Relaxed structures from a DFT study of interstitial H in amorphous In-Zn oxide (In:Zn = 1:3)

They can include metastable forms and reference structures, such as a clean host or a free molecule. Learned potentials proposed many of the starting structures, and made any amorphous part.

A periodic cell (HIn18O81Zn54, charge +1), relaxed in r2SCAN:
154
Lattice="12.3486 0 0 0 12.3486 0 0 0 12.3486" pbc="T T T"
O 7.305 10.853 0.107
In 12.317 11.592 0.079
O 3.485 5.167 0.181
O 6.029 6.836 0.185
In 5.764 1.808 0.261
In 7.051 8.704 0.282
In 11.644 2.241 0.36
O 4.529 0.01 0.541
O 7.875 1.36 0.484
O 0.989 7.336 0.51
O 3.182 2.506 0.561
O 11.562 9.835 0.778
O 0.913 0.942 0.933
O 8.995 8.023 0.924
Zn 12.251 5.838 1.224
O 0.429 3.958 1.275
Zn 4.464 6.445 1.255
Zn 4.164 3.907 1.589
Zn 9.892 4.087 1.618
O 8.095 4.951 1.565
O 3.408 8.129 1.565
Zn 9.857 9.686 1.611
Zn 9.014 1.095 2.106
O 5.774 2.852 2.103
Zn 7.079 11.107 2.073
O 10.523 2.305 2.198
Zn 1.589 7.987 2.231
O 9.015 11.457 2.242
In 1.71 2.557 2.301
Zn 8.934 6.638 2.28
H 0.183 9.849 2.336
O 6.631 9.134 2.423
Zn 3.975 11.995 2.352
Zn 7.386 3.72 2.859
O 10.367 5.331 3.039
O 0.28 6.789 3.149
In 4.719 8.541 3.146
O 0.711 9.54 3.11
O 5.845 12.062 3.172
O 2.716 0.879 3.3
O 3.244 3.734 3.312
O 4.837 6.272 3.252
O 11.789 12.24 3.392
Zn 6.339 1.484 3.492
O 9.982 9.259 3.541
O 3.722 10.411 3.455
O 8.194 1.932 3.723
Zn 1.232 11.998 3.84
Zn 11.348 1.719 3.881
Zn 8.022 8.964 3.944
Zn 10.237 11.251 3.872
In 12.232 4.97 4.129
O 8.213 7.034 4.072
O 0.534 2.957 4.153
Zn 6.428 6.264 4.35
In 11.645 8.268 4.379
Zn 3.743 2.224 4.463
Zn 3.547 5.274 4.548
O 7.415 4.575 4.593
Zn 5.178 11.004 4.687
Zn 9.241 5.317 4.766
Zn 2.441 9.544 4.837
O 3.853 8.223 5.041
O 5.588 2.111 5.16
O 6.702 9.824 5.206
O 1.692 5.264 5.332
O 1.718 11.227 5.527
Zn 8.684 1.625 5.623
O 10.672 1.603 5.707
O 0.899 8.575 5.741
O 9.66 11.205 5.703
O 10.849 4.868 5.803
Zn 1.477 3.326 5.93
O 10.318 7.754 6.029
O 2.93 2.073 6.243
O 4.551 4.582 6.223
O 6.364 6.937 6.228
Zn 5.371 8.657 6.182
In 6.565 3.685 6.263
Zn 1.537 6.89 6.448
Zn 7.835 10.9 6.443
Zn 5.639 0.718 6.481
O 4.542 11.497 6.475
Zn 2.768 0.143 6.581
Zn 8.198 7.58 6.627
Zn 10.178 9.523 6.766
Zn 10.807 0.001 6.891
O 7.567 0.439 6.866
O 8.602 3.202 6.889
Zn 0.84 10.307 7.012
In 10.917 3.145 7.167
Zn 10.668 6.213 7.388
Zn 3.91 3.139 7.606
In 4.972 6.148 7.643
O 8.363 9.349 7.564
O 11.406 10.638 7.719
O 0.756 3.341 7.764
O 2.881 6.438 7.864
O 8.731 6.316 7.984
O 0.159 6.527 7.95
O 4.774 8.662 8.017
O 5.245 1.677 8.12
O 1.641 12.288 8.109
Zn 4.997 10.559 8.224
O 6.412 4.327 8.257
O 11.067 1.319 8.386
Zn 1.537 5.089 8.558
O 1.535 9.353 8.632
In 8.467 4.271 8.826
O 10.577 4.455 8.808
Zn 3.065 8.164 8.813
In 7.138 0.865 8.983
Zn 0.072 8.079 8.978
In 0.712 1.511 9.135
O 6.607 11.143 9.206
O 3.595 3.849 9.413
Zn 8.146 9.938 9.436
Zn 7.541 6.903 9.461
Zn 4.129 1.034 9.563
O 5.643 6.362 9.632
Zn 10.995 10.607 9.666
O 3.97 11.339 9.701
O 8.549 2.202 9.764
In 1.933 11.044 9.842
Zn 10.152 0.948 10.046
Zn 5.406 4.31 10.014
O 9.258 11.483 10.059
O 11.232 8.755 10.252
O 0.047 11.835 10.328
O 2.486 1.374 10.46
O 1.219 5.187 10.509
O 8.004 8.399 10.638
O 5.811 0.961 10.694
In 11.443 4.647 10.69
O 8.384 5.522 10.684
O 0.188 2.762 10.811
O 3.035 7.943 10.775
Zn 4.957 7.566 10.908
In 2.364 3.475 11.191
In 5.55 11.254 11.202
Zn 9.418 7.166 11.413
Zn 8.342 2.86 11.614
O 6.367 3.617 11.558
Zn 2.196 6.44 11.638
O 5.124 9.325 11.81
O 10.554 0.527 12.017
O 11.063 6.309 11.965
Zn 11.913 8.264 11.976
O 2.058 10.87 12.026
Zn 8.781 12.015 12.025
O 10.105 3.591 12.053
Zn 7.155 5.291 12.224
Zn 2.687 0.567 12.308
Zn 3.167 9.296 12.298

A periodic cell (HIn18O81Zn54, charge +1), relaxed in HSE06:
154
Lattice="12.3486 0 0 0 12.3486 0 0 0 12.3486" pbc="T T T"
O 7.299 10.849 0.101
In 12.324 11.585 0.055
O 3.511 5.173 0.193
O 6.038 6.845 0.188
In 5.809 1.79 0.26
In 7.052 8.709 0.277
In 11.642 2.222 0.358
O 4.527 0.042 0.536
O 7.893 1.353 0.474
O 0.979 7.311 0.508
O 3.104 2.528 0.564
O 11.575 9.843 0.776
O 0.89 0.921 0.941
O 8.984 8.018 0.928
Zn 12.234 5.827 1.22
O 0.392 3.945 1.289
Zn 4.47 6.459 1.266
Zn 4.152 3.878 1.573
Zn 9.901 4.063 1.62
O 8.101 4.926 1.558
O 3.399 8.136 1.566
Zn 9.877 9.668 1.619
Zn 9.016 1.082 2.107
O 5.766 2.828 2.091
Zn 7.082 11.098 2.07
O 10.525 2.284 2.193
Zn 1.574 7.964 2.22
O 9.018 11.444 2.243
In 1.693 2.572 2.298
Zn 8.919 6.617 2.277
O 6.62 9.131 2.416
H 0.203 9.85 2.352
Zn 3.988 12.024 2.356
Zn 7.368 3.717 2.857
O 10.367 5.316 3.038
In 4.709 8.56 3.129
O 0.713 9.509 3.116
O 0.262 6.777 3.165
O 5.855 12.065 3.171
O 2.713 0.905 3.291
O 3.235 3.742 3.301
O 4.84 6.295 3.259
O 3.728 10.427 3.435
Zn 6.344 1.481 3.507
O 9.995 9.253 3.548
O 11.793 12.246 3.459
O 8.194 1.934 3.719
Zn 11.343 1.729 3.892
Zn 8.019 8.955 3.934
Zn 10.238 11.241 3.874
Zn 1.244 12.043 3.867
O 0.529 2.97 4.15
In 12.224 4.968 4.136
O 8.21 7.031 4.066
Zn 6.426 6.273 4.366
In 11.649 8.26 4.382
Zn 3.737 2.245 4.463
Zn 3.543 5.276 4.536
O 7.406 4.577 4.589
Zn 5.179 10.996 4.679
Zn 9.239 5.311 4.756
Zn 2.429 9.558 4.806
O 3.863 8.259 5.017
O 5.588 2.131 5.163
O 6.705 9.823 5.204
O 1.686 5.269 5.325
O 1.729 11.233 5.535
Zn 8.683 1.637 5.629
O 10.665 1.626 5.723
O 0.9 8.572 5.733
O 9.652 11.22 5.706
O 10.849 4.863 5.803
Zn 1.473 3.333 5.932
O 10.328 7.767 6.025
O 2.93 2.084 6.24
O 4.559 4.591 6.226
O 6.357 6.938 6.248
Zn 5.364 8.655 6.181
In 6.566 3.704 6.258
Zn 1.534 6.888 6.449
Zn 7.832 10.909 6.437
Zn 5.64 0.744 6.489
O 4.559 11.515 6.468
Zn 2.776 0.148 6.589
Zn 8.186 7.591 6.665
Zn 10.166 9.539 6.758
Zn 10.817 0.007 6.885
O 7.56 0.449 6.876
O 8.592 3.222 6.881
Zn 0.849 10.284 6.999
In 10.917 3.15 7.179
Zn 10.671 6.219 7.371
Zn 3.92 3.142 7.605
In 4.967 6.143 7.645
O 8.362 9.361 7.568
O 11.421 10.637 7.699
O 0.746 3.342 7.763
O 2.886 6.442 7.863
O 8.738 6.311 7.992
O 0.157 6.533 7.953
O 4.778 8.683 8.015
O 5.239 1.678 8.136
O 1.664 12.319 8.127
Zn 4.997 10.577 8.228
O 6.418 4.324 8.251
O 11.078 1.321 8.386
Zn 1.521 5.1 8.564
O 1.56 9.367 8.634
In 8.467 4.27 8.813
O 10.569 4.437 8.822
Zn 3.083 8.166 8.818
In 7.119 0.87 8.982
Zn 0.103 8.09 8.976
In 0.709 1.517 9.137
O 6.609 11.157 9.218
O 3.596 3.837 9.422
Zn 8.139 9.939 9.445
Zn 7.536 6.886 9.473
Zn 4.128 1.031 9.583
O 5.634 6.36 9.619
Zn 11.017 10.602 9.65
O 8.537 2.19 9.746
O 3.972 11.343 9.713
In 1.939 11.059 9.833
Zn 10.147 0.935 10.033
Zn 5.41 4.302 10.009
O 9.277 11.462 10.061
O 11.266 8.759 10.249
O 0.058 11.835 10.32
O 2.479 1.384 10.462
O 1.215 5.17 10.517
O 7.998 8.388 10.641
O 5.818 0.953 10.701
In 11.44 4.629 10.694
O 8.369 5.498 10.682
O 0.184 2.755 10.813
O 3.045 7.921 10.778
Zn 4.964 7.556 10.918
In 2.352 3.465 11.175
In 5.546 11.256 11.205
Zn 9.399 7.138 11.425
Zn 8.354 2.854 11.595
O 6.366 3.603 11.561
Zn 2.206 6.42 11.65
O 5.132 9.332 11.805
O 11.056 6.294 11.95
O 10.565 0.517 12.006
O 10.116 3.575 12.05
Zn 11.912 8.262 11.978
O 2.06 10.868 12.004
Zn 8.787 12.003 12.012
Zn 7.14 5.279 12.23
Zn 2.673 0.581 12.31
Zn 3.171 9.292 12.282

A periodic cell (In18O81Zn54), relaxed in r2SCAN:
153
Lattice="12.3486 0 0 0 12.3486 0 0 0 12.3486" pbc="T T T"
Zn 2.697 0.563 0.008
O 7.335 10.878 0.111
O 3.479 5.173 0.203
O 6.055 6.861 0.184
In 12.327 11.582 0.152
In 5.795 1.843 0.292
In 7.117 8.722 0.321
In 11.629 2.285 0.413
O 7.895 1.384 0.533
O 1.03 7.416 0.476
O 4.564 0.043 0.558
O 3.14 2.496 0.611
O 11.44 9.823 0.565
O 0.895 0.944 0.949
O 9 7.955 1.052
Zn 12.339 5.868 1.21
Zn 4.485 6.47 1.245
O 0.459 3.978 1.32
Zn 4.029 3.914 1.631
O 8.043 5.1 1.572
O 3.433 8.119 1.59
Zn 9.699 4.033 1.742
Zn 9.929 9.632 1.657
O 5.713 2.897 2.116
Zn 1.482 8.244 2.135
Zn 7.085 11.233 2.064
Zn 9.041 1.093 2.173
O 10.537 2.321 2.243
O 9.046 11.437 2.215
In 1.653 2.489 2.378
O 6.67 9.245 2.411
Zn 4.033 12.088 2.388
Zn 8.965 6.641 2.568
Zn 6.633 4.486 2.695
O 0.152 6.807 3.074
In 4.777 8.675 3.067
O 5.045 5.932 3.16
O 5.912 12.254 3.172
O 2.66 0.808 3.324
O 10.185 5.158 3.277
O 0.966 9.588 3.345
O 3.21 3.65 3.373
O 11.791 12.252 3.434
Zn 6.574 1.703 3.493
O 3.834 10.491 3.486
O 10.041 9.299 3.583
Zn 1.205 11.668 3.771
O 8.407 1.695 3.922
Zn 11.349 1.704 3.946
Zn 8.047 9.137 3.938
Zn 10.224 11.288 3.898
In 12.186 5.005 4.122
O 0.499 2.983 4.184
O 8.127 7.246 4.252
In 11.781 8.377 4.392
Zn 3.756 2.089 4.45
O 7.295 4.577 4.535
Zn 6.413 6.394 4.511
Zn 3.587 5.187 4.559
Zn 5.26 11.147 4.684
Zn 2.457 9.427 4.776
O 3.982 8.134 4.906
Zn 9.214 4.513 4.95
O 5.601 2.089 5.146
O 6.713 9.92 5.229
O 1.709 5.26 5.292
O 1.778 11.157 5.572
Zn 8.789 1.471 5.778
O 10.792 1.59 5.824
O 9.675 11.243 5.757
Zn 1.517 3.329 5.901
O 10.964 4.766 5.893
O 0.983 8.496 5.875
O 10.467 7.8 6.036
O 2.948 2.058 6.244
In 6.507 3.673 6.24
Zn 5.397 8.704 6.164
O 4.532 4.585 6.275
O 6.368 6.982 6.346
Zn 8.349 7.512 6.397
Zn 5.679 0.745 6.514
Zn 1.556 6.789 6.496
Zn 7.866 10.887 6.528
O 4.583 11.53 6.499
Zn 2.764 0.123 6.572
O 8.63 3.327 6.675
Zn 10.21 9.535 6.813
Zn 10.942 12.324 6.933
O 7.589 0.434 6.985
Zn 0.916 10.221 7.028
In 11.121 3.118 7.261
Zn 10.725 6.215 7.315
Zn 3.871 3.116 7.644
O 8.397 9.294 7.578
In 4.992 6.158 7.685
O 11.485 10.632 7.741
O 0.896 3.31 7.817
O 8.793 6.306 7.886
O 2.915 6.425 7.92
O 0.194 6.431 7.991
O 4.74 8.71 7.979
O 5.242 1.685 8.155
Zn 5.014 10.589 8.242
O 1.733 12.303 8.181
O 6.46 4.283 8.256
O 11.136 1.303 8.463
Zn 1.615 5.052 8.635
O 1.55 9.33 8.702
In 8.513 4.289 8.752
Zn 3.089 8.168 8.83
O 10.603 4.394 8.85
Zn 0.086 8.033 8.927
In 7.139 0.86 9.052
In 0.762 1.474 9.233
O 6.631 11.127 9.252
O 3.613 3.879 9.448
Zn 7.674 6.962 9.381
Zn 8.195 9.934 9.451
Zn 4.128 1.015 9.582
O 5.754 6.386 9.625
O 8.573 2.224 9.741
Zn 11.043 10.598 9.699
O 3.997 11.333 9.754
In 1.959 11.017 9.89
Zn 5.454 4.304 10.005
Zn 10.165 0.944 10.081
O 9.301 11.474 10.082
O 11.223 8.714 10.16
O 0.088 11.826 10.385
O 2.522 1.4 10.523
O 1.228 5.196 10.567
O 8.457 5.55 10.631
O 5.821 0.984 10.727
In 11.431 4.652 10.733
O 8.053 8.398 10.68
O 3.124 7.938 10.788
O 0.19 2.778 10.863
Zn 5.053 7.594 10.895
In 5.581 11.268 11.24
In 2.364 3.489 11.251
Zn 9.415 7.137 11.531
Zn 8.368 2.854 11.611
O 6.415 3.645 11.566
Zn 2.237 6.467 11.64
O 5.173 9.337 11.849
Zn 11.918 8.25 11.885
O 10.573 0.562 12.036
O 11.108 6.32 11.991
O 10.078 3.635 12.134
O 2.093 10.864 12.079
Zn 8.851 11.995 12.101
Zn 7.221 5.354 12.151
Zn 3.22 9.294 12.306

A periodic cell (In18O81Zn54), relaxed in HSE06:
153
Lattice="12.3486 0 0 0 12.3486 0 0 0 12.3486" pbc="T T T"
Zn 2.682 0.579 0.009
O 7.335 10.876 0.1
In 12.329 11.58 0.118
O 3.498 5.178 0.219
O 6.06 6.871 0.189
In 5.844 1.828 0.289
In 7.12 8.727 0.309
In 11.626 2.272 0.414
O 4.563 0.078 0.549
O 7.917 1.375 0.525
O 1.026 7.402 0.484
O 3.059 2.516 0.623
O 11.447 9.836 0.565
O 0.869 0.921 0.959
O 8.987 7.953 1.053
Zn 12.327 5.863 1.211
O 0.421 3.97 1.343
Zn 4.495 6.476 1.269
Zn 4.024 3.887 1.623
O 8.041 5.081 1.575
O 3.438 8.133 1.585
Zn 9.707 4.018 1.749
Zn 9.941 9.62 1.661
O 5.714 2.881 2.097
Zn 1.483 8.225 2.14
Zn 7.093 11.234 2.053
Zn 9.051 1.078 2.177
O 10.541 2.302 2.241
O 9.049 11.425 2.219
In 1.633 2.496 2.376
O 6.664 9.25 2.394
Zn 4.045 12.134 2.388
Zn 8.943 6.622 2.574
Zn 6.623 4.477 2.699
In 4.765 8.745 3.032
O 0.134 6.792 3.091
O 5.051 5.895 3.154
O 5.92 12.257 3.165
O 2.65 0.824 3.316
O 10.181 5.144 3.287
O 3.196 3.643 3.365
O 0.967 9.567 3.352
Zn 6.57 1.703 3.506
O 3.826 10.531 3.473
O 11.796 12.25 3.508
O 10.054 9.291 3.587
Zn 1.217 11.666 3.783
O 8.405 1.693 3.919
Zn 8.041 9.133 3.926
Zn 10.226 11.275 3.903
Zn 11.349 1.706 3.962
In 12.175 4.995 4.128
O 0.494 2.99 4.183
O 8.112 7.251 4.253
In 11.786 8.366 4.391
Zn 3.742 2.099 4.453
O 7.29 4.581 4.535
Zn 3.581 5.168 4.549
Zn 6.401 6.395 4.513
Zn 5.259 11.155 4.679
Zn 2.456 9.421 4.774
O 4.012 8.166 4.859
Zn 9.214 4.498 4.955
O 5.596 2.108 5.151
O 6.713 9.93 5.22
O 1.703 5.258 5.285
O 1.791 11.146 5.584
Zn 8.783 1.483 5.781
O 10.78 1.616 5.844
O 9.667 11.259 5.763
Zn 1.511 3.331 5.902
O 10.972 4.758 5.902
O 0.985 8.479 5.868
O 10.475 7.814 6.031
O 2.943 2.063 6.245
In 6.505 3.692 6.233
Zn 5.399 8.703 6.155
O 4.535 4.59 6.28
O 6.352 6.976 6.353
Zn 8.336 7.518 6.413
Zn 5.675 0.775 6.527
Zn 1.548 6.772 6.501
Zn 7.861 10.899 6.52
O 4.598 11.552 6.494
Zn 2.765 0.122 6.579
O 8.611 3.342 6.668
Zn 10.196 9.55 6.804
Zn 10.951 12.331 6.927
O 7.579 0.446 6.992
Zn 0.918 10.189 7.016
In 11.133 3.124 7.278
Zn 10.729 6.227 7.293
Zn 3.876 3.117 7.645
O 8.39 9.303 7.572
In 4.986 6.153 7.685
O 11.497 10.629 7.721
O 0.893 3.314 7.821
O 8.799 6.303 7.888
O 2.92 6.427 7.919
O 0.19 6.433 7.999
O 4.739 8.734 7.963
O 5.234 1.691 8.175
O 6.469 4.281 8.249
Zn 5.013 10.606 8.243
O 1.765 12.339 8.205
O 11.159 1.305 8.463
Zn 1.61 5.06 8.65
In 8.515 4.29 8.737
O 1.573 9.34 8.703
Zn 3.108 8.171 8.831
O 10.593 4.368 8.871
Zn 0.116 8.039 8.931
In 7.122 0.868 9.048
In 0.766 1.482 9.243
O 6.633 11.143 9.257
Zn 7.667 6.946 9.389
O 3.611 3.875 9.458
Zn 8.188 9.936 9.451
Zn 4.125 1.008 9.602
O 5.744 6.385 9.611
O 8.564 2.211 9.725
Zn 11.063 10.59 9.681
O 4.001 11.334 9.766
In 1.966 11.029 9.877
Zn 5.459 4.295 9.996
Zn 10.162 0.933 10.062
O 9.321 11.456 10.078
O 11.254 8.717 10.16
O 0.1 11.826 10.371
O 2.518 1.417 10.53
O 1.225 5.186 10.582
O 8.441 5.536 10.631
O 5.832 0.977 10.732
In 11.43 4.638 10.742
O 8.048 8.391 10.677
O 3.133 7.92 10.787
O 0.189 2.777 10.871
Zn 5.058 7.58 10.909
In 2.358 3.49 11.246
In 5.583 11.272 11.24
Zn 9.401 7.114 11.54
Zn 8.383 2.85 11.592
O 6.42 3.632 11.564
Zn 2.247 6.455 11.659
O 5.182 9.346 11.842
Zn 11.915 8.251 11.895
O 10.583 0.56 12.019
O 11.106 6.312 11.979
O 10.087 3.626 12.136
O 2.093 10.864 12.054
Zn 8.859 11.988 12.079
Zn 7.207 5.344 12.161
Zn 3.225 9.293 12.279

A periodic cell (HIn18O81Zn54, charge +1), relaxed in r2SCAN:
154
Lattice="12.3486 0 0 0 12.3486 0 0 0 12.3486" pbc="T T T"
O 6.045 6.836 0.137
O 7.371 10.868 0.094
In 0.007 11.597 0.156
In 5.779 1.792 0.31
O 3.482 5.226 0.26
In 7.14 8.709 0.321
O 0.999 7.449 0.426
O 4.549 0.013 0.524
In 11.607 2.305 0.469
O 7.892 1.355 0.565
O 3.371 2.522 0.601
O 11.455 9.839 0.588
O 0.945 1.009 0.899
O 8.999 7.923 1.103
Zn 12.336 5.874 1.155
O 0.453 3.98 1.303
Zn 4.51 6.516 1.284
O 7.995 5.129 1.521
O 3.413 8.138 1.596
Zn 4.115 3.947 1.726
Zn 9.935 9.623 1.66
Zn 9.645 4.062 1.766
O 5.773 2.867 2.148
Zn 1.45 8.254 2.097
Zn 7.093 11.232 2.052
Zn 9.022 1.087 2.217
O 9.042 11.43 2.221
O 10.489 2.346 2.268
In 1.688 2.512 2.35
O 6.679 9.246 2.406
Zn 4.028 12.084 2.372
Zn 8.897 6.642 2.624
Zn 6.677 4.465 2.709
O 0.125 6.8 3.014
In 4.771 8.752 3.041
O 5.035 5.85 3.145
O 5.899 12.232 3.157
O 2.651 0.799 3.292
O 10.126 5.175 3.306
O 0.948 9.595 3.32
O 3.214 3.616 3.4
O 11.784 12.249 3.404
Zn 6.569 1.672 3.532
O 3.817 10.529 3.54
O 10.012 9.291 3.588
Zn 1.201 11.678 3.756
Zn 11.341 1.701 3.926
Zn 10.219 11.285 3.892
O 8.394 1.639 3.979
Zn 8.025 9.145 3.952
O 0.477 2.995 4.119
In 12.156 5.008 4.074
O 8.036 7.256 4.312
In 11.764 8.357 4.347
Zn 3.784 2.043 4.445
O 7.302 4.566 4.551
Zn 3.58 5.178 4.567
Zn 6.334 6.346 4.57
Zn 2.446 9.419 4.718
Zn 5.271 11.197 4.727
O 3.963 8.102 4.841
Zn 9.221 4.475 4.986
O 5.609 2.02 5.207
O 1.693 5.261 5.253
O 6.666 9.893 5.265
O 1.728 11.145 5.588
O 9.639 11.236 5.75
Zn 8.786 1.436 5.828
O 10.786 1.594 5.788
Zn 1.47 3.336 5.819
O 1.008 8.44 5.801
O 10.998 4.741 5.884
O 10.498 7.792 6.006
Zn 5.373 8.561 6.101
O 2.842 2.021 6.155
In 6.513 3.649 6.237
O 4.508 4.494 6.262
O 6.254 6.858 6.435
Zn 8.28 7.457 6.387
Zn 2.725 0.107 6.528
Zn 1.581 6.76 6.475
Zn 7.846 10.846 6.54
O 4.603 11.637 6.525
Zn 5.748 0.827 6.724
O 8.631 3.309 6.69
Zn 10.195 9.516 6.78
Zn 0.871 10.074 6.935
Zn 10.953 12.319 6.873
O 7.624 0.391 7.118
In 11.146 3.094 7.252
Zn 10.754 6.213 7.271
Zn 3.672 3.102 7.553
O 8.409 9.255 7.593
O 11.509 10.631 7.682
O 0.957 3.345 7.802
In 4.97 5.808 7.905
O 8.838 6.304 7.854
O 2.925 6.402 7.913
O 4.667 8.876 7.927
O 0.207 6.491 8.004
O 5.089 1.848 8.233
Zn 5.034 10.754 8.223
O 6.512 4.292 8.288
O 2.106 0.149 8.355
O 11.228 1.256 8.382
H 5.316 8.306 8.48
Zn 1.538 5.093 8.64
O 1.562 9.333 8.639
In 8.566 4.312 8.758
O 10.653 4.433 8.804
Zn 3.019 8.097 8.834
Zn 0 8.095 8.903
In 0.831 1.557 9.236
In 7.574 0.539 9.258
O 3.849 4.064 9.33
O 5.833 7.122 9.284
Zn 7.775 7.052 9.335
O 6.645 10.961 9.302
Zn 3.94 0.835 9.408
Zn 8.278 9.856 9.492
Zn 11.033 10.78 9.622
Zn 5.661 3.187 9.714
O 8.677 2.268 9.781
O 3.998 11.25 9.825
In 1.932 10.958 9.884
O 9.247 11.631 9.99
O 11.257 8.91 10.132
Zn 10.44 1.24 10.199
O 0.128 11.899 10.358
O 2.563 1.646 10.549
O 5.93 0.962 10.643
O 1.282 5.003 10.604
O 8.378 5.554 10.596
O 12.031 2.557 10.719
In 11.42 4.595 10.732
O 3.124 7.901 10.777
O 8.18 8.393 10.758
Zn 5.055 7.587 10.943
In 2.852 3.659 11.215
In 5.592 11.253 11.259
O 6.401 3.521 11.508
Zn 2.179 6.455 11.632
Zn 9.363 7.006 11.64
Zn 8.376 2.827 11.663
Zn 11.869 8.3 11.839
O 11.144 6.329 11.896
O 5.17 9.337 11.93
O 10.598 0.511 12.122
Zn 7.104 5.263 12.073
O 2.082 10.872 12.056
O 10.04 3.685 12.199
Zn 8.886 12.005 12.158
Zn 2.717 0.655 12.31
Zn 3.212 9.3 12.3

A periodic cell (HIn18O81Zn54, charge +1), relaxed in HSE06:
154
Lattice="12.3486 0 0 0 12.3486 0 0 0 12.3486" pbc="T T T"
O 6.049 6.844 0.137
O 7.373 10.864 0.087
In 0.007 11.585 0.119
O 3.511 5.217 0.25
In 5.868 1.757 0.298
In 7.144 8.71 0.312
O 0.991 7.429 0.435
O 4.554 0.07 0.509
In 11.605 2.285 0.471
O 7.939 1.351 0.557
O 11.464 9.843 0.59
O 3.189 2.554 0.65
O 0.903 0.967 0.922
O 8.987 7.917 1.104
Zn 12.314 5.867 1.157
O 0.408 3.974 1.321
Zn 4.516 6.513 1.294
O 7.995 5.098 1.52
O 3.418 8.142 1.586
Zn 4.105 3.911 1.713
Zn 9.95 9.604 1.669
Zn 9.654 4.035 1.772
Zn 7.106 11.223 2.046
O 5.764 2.843 2.111
Zn 1.449 8.233 2.102
Zn 9.04 1.065 2.229
O 9.05 11.413 2.228
O 10.5 2.32 2.269
In 1.669 2.522 2.346
O 6.672 9.244 2.392
Zn 4.043 12.136 2.369
Zn 8.886 6.615 2.621
Zn 6.658 4.45 2.701
O 0.101 6.785 3.034
In 4.757 8.811 3.002
O 5.041 5.825 3.131
O 5.912 12.237 3.144
O 2.644 0.817 3.289
O 10.121 5.151 3.313
O 0.955 9.572 3.332
O 3.205 3.618 3.398
Zn 6.562 1.674 3.544
O 3.816 10.566 3.518
O 11.792 12.245 3.515
O 10.028 9.28 3.597
Zn 1.221 11.681 3.773
Zn 8.023 9.133 3.94
Zn 10.22 11.266 3.904
O 8.388 1.641 3.975
Zn 11.345 1.706 3.951
O 0.475 3.006 4.122
In 12.142 5 4.083
O 8.037 7.253 4.309
In 11.777 8.35 4.354
Zn 3.765 2.059 4.453
O 7.288 4.563 4.54
Zn 3.568 5.168 4.554
Zn 6.334 6.347 4.553
Zn 2.45 9.414 4.72
Zn 5.27 11.207 4.718
O 3.996 8.137 4.796
Zn 9.213 4.455 4.988
O 5.602 2.038 5.214
O 1.682 5.266 5.25
O 6.671 9.908 5.25
O 1.765 11.137 5.6
Zn 8.774 1.454 5.831
O 10.766 1.629 5.817
Zn 1.473 3.345 5.819
O 1.013 8.435 5.807
O 9.632 11.25 5.762
O 10.998 4.731 5.895
O 10.515 7.804 6.006
Zn 5.382 8.575 6.083
O 2.841 2.03 6.168
In 6.496 3.675 6.226
O 4.503 4.506 6.266
O 6.243 6.865 6.418
Zn 8.271 7.459 6.396
Zn 2.74 0.112 6.543
Zn 1.563 6.75 6.488
Zn 7.844 10.855 6.535
O 4.626 11.657 6.525
Zn 5.745 0.858 6.743
O 8.588 3.327 6.683
Zn 10.186 9.528 6.771
Zn 0.882 10.072 6.932
Zn 10.957 12.329 6.868
O 7.616 0.4 7.127
In 11.171 3.102 7.273
Zn 10.755 6.219 7.259
Zn 3.679 3.112 7.565
O 8.404 9.254 7.582
O 11.518 10.63 7.663
O 0.96 3.349 7.811
In 4.97 5.832 7.881
O 8.838 6.298 7.854
O 2.929 6.407 7.917
O 4.671 8.881 7.912
O 0.201 6.489 8.02
Zn 5.035 10.755 8.223
O 5.086 1.863 8.259
O 6.501 4.316 8.277
O 2.117 0.166 8.369
O 11.26 1.26 8.384
H 5.313 8.313 8.461
O 1.58 9.347 8.647
In 8.559 4.309 8.736
Zn 1.543 5.099 8.662
O 10.638 4.408 8.823
Zn 3.031 8.102 8.837
Zn 0.024 8.109 8.903
In 0.843 1.562 9.244
In 7.589 0.523 9.254
Zn 7.759 7.027 9.342
O 5.818 7.127 9.269
O 6.647 10.959 9.298
Zn 3.944 0.843 9.427
O 3.82 4.06 9.358
Zn 8.267 9.844 9.486
Zn 11.048 10.773 9.604
Zn 5.646 3.23 9.712
O 8.679 2.257 9.76
O 4.006 11.258 9.825
In 1.946 10.973 9.878
O 9.249 11.617 9.976
O 11.273 8.91 10.134
Zn 10.453 1.247 10.187
O 0.14 11.893 10.344
O 5.979 0.931 10.649
O 2.567 1.653 10.559
O 1.27 5.005 10.622
O 8.359 5.531 10.593
O 12.051 2.56 10.729
In 11.417 4.583 10.74
O 3.132 7.891 10.777
O 8.171 8.379 10.753
Zn 5.063 7.585 10.942
In 2.814 3.659 11.23
In 5.597 11.252 11.252
O 6.402 3.502 11.508
Zn 8.397 2.829 11.634
Zn 9.349 6.987 11.639
Zn 2.194 6.45 11.652
Zn 11.865 8.295 11.846
O 11.133 6.32 11.885
O 5.179 9.347 11.925
O 2.086 10.869 12.034
O 10.608 0.503 12.095
Zn 7.09 5.254 12.081
Zn 8.893 11.997 12.131
O 10.054 3.672 12.198
Zn 2.692 0.677 12.326
Zn 3.217 9.296 12.279
